Relaxed structures: Fe3GaGe2

In Fe3GaGe2, every Ga atom was replaced by Al, Zn or Tl. Each began in the structure of Fe3GaGe2, and the atoms and the lattice relaxed within its symmetry.

Fe3GaGe2 (P6/mmm), spin-polarized, relaxed in r2SCAN (GPAW) (doubtful):
{"group": "P6/mmm", "cell": {"a": 4.999, "c": 4.059}, "sites": [["Fe", "3f", 0, 0.5, 0], ["Ga", "1a", 0, 0, 0], ["Ge", "2d", "1/3", "2/3", 0.5]]}

Fe3AlGe2 (P6/mmm), spin-polarized, relaxed in r2SCAN (GPAW) (doubtful):
{"group": "P6/mmm", "cell": {"a": 5.005, "c": 4.051}, "sites": [["Al", "1a", 0, 0, 0], ["Fe", "3f", 0, 0.5, 0], ["Ge", "2d", "1/3", "2/3", 0.5]]}

Fe3ZnGe2 (P6/mmm), spin-polarized, relaxed in r2SCAN (GPAW) (doubtful):
{"group": "P6/mmm", "cell": {"a": 5.025, "c": 4.027}, "sites": [["Fe", "3f", 0, 0.5, 0], ["Ge", "2d", "1/3", "2/3", 0.5], ["Zn", "1a", 0, 0, 0]]}

Fe3TlGe2 (P6/mmm), spin-polarized, not the ground state, relaxed in r2SCAN (GPAW) (doubtful):
{"group": "P6/mmm", "cell": {"a": 5.269, "c": 3.989}, "sites": [["Fe", "3f", 0, 0.5, 0], ["Ge", "2d", "1/3", "2/3", 0.5], ["Tl", "1a", 0, 0, 0]]}
